Relaxed structures from a DFT study of the aqueous cleavage of the Si-P bond of SiH2(OH)-PH2 (a cluster model of phosphorus-doped silicon) by OH⁻; 3 further explicit waters

They can include metastable forms and fragments. Learned potentials proposed many of the starting structures.

The reactants' complex (12 H, 5 O, 1 P and 1 Si atoms, charge -1, singlet), relaxed in B3LYP-D4 in a continuum of water:
19
pbc="F F F"
O 0.218 0.64 0.221
Si -0.273 2.167 0.302
P -2.488 2.523 -0.122
O 1.111 -2.813 -0.174
O 1.836 -0.454 -1.542
O 1.674 -0.782 1.977
O -1.332 -1.491 0.32
H 0.193 -2.507 0.001
H -0.061 2.778 1.651
H 0.431 3.053 -0.677
H -2.533 1.725 -1.299
H -2.962 1.494 0.738
H 1.468 -2.091 -0.739
H 1.207 0.032 -0.924
H 1.434 -0.383 -2.42
H 1.143 -0.174 1.393
H 1.664 -1.613 1.469
H -0.809 -0.633 0.271
H -1.923 -1.47 -0.446

The products' complex (12 H, 5 O, 1 P and 1 Si atoms, charge -1, singlet), relaxed in B3LYP-D4 in a continuum of water:
19
pbc="F F F"
O 0.343 0.432 -1.932
Si -0.888 -0.681 -2.114
P 2.25 0.011 1.482
O -0.293 2.323 -0.009
O -1.421 -1.303 -0.74
O 0.291 -2.794 0.629
O -1.736 0.382 1.229
H 0.93 -2.136 0.956
H -1.994 0 -2.862
H -0.283 -1.695 -3.027
H 3.434 0.173 2.248
H 1.548 1.077 2.103
H 0.478 2.532 0.54
H -1.662 -0.289 0.47
H 2.703 0.78 0.379
H -0.362 -2.244 0.098
H 0.173 1.157 -1.282
H -2.679 0.588 1.3
H -0.831 1.689 0.534

An intermediate (12 H, 5 O, 1 P and 1 Si atoms, charge -1, singlet), relaxed in B3LYP-D4 in a continuum of water:
19
pbc="F F F"
O 0.604 0.926 -0.324
Si -0.321 0.99 1.104
P 0.016 3.432 1.353
O -0.555 -0.785 0.94
O -1.715 -1.774 -1.305
O 0.825 -1.006 -2.295
O 1.594 -2.341 0.215
H 0.919 1.801 -0.593
H -1.786 1.283 1.058
H 0.3 0.863 2.458
H -0.278 3.915 0.043
H 1.428 3.555 1.195
H 0.849 -1.802 0.579
H -1.848 -2.721 -1.151
H -1.34 -1.426 -0.452
H 0.81 -0.269 -1.64
H -0.061 -1.406 -2.165
H 1.578 -2.088 -0.728
H -1.019 -1.149 1.708

An intermediate (12 H, 5 O, 1 P and 1 Si atoms, charge -1, singlet), relaxed in B3LYP-D4 in a continuum of water:
19
pbc="F F F"
O 0.52 2.993 0.693
Si 1.031 2.052 1.944
P -0.057 1.022 -1.783
O -0.175 1.18 2.647
O -1.435 -0.467 0.936
O -0.609 -2.205 -2.189
O -0.54 -3.036 0.417
H 0.309 2.486 -0.157
H 1.546 2.961 2.989
H 2.091 1.129 1.459
H 1.276 0.882 -2.265
H -0.547 1.656 -2.961
H -0.642 0.514 2.069
H -1.111 -1.397 0.866
H -1.175 -0.07 0.078
H -0.478 -1.215 -2.113
H 0.102 -2.501 -2.778
H 0.379 -3.166 0.696
H -0.487 -2.816 -0.548
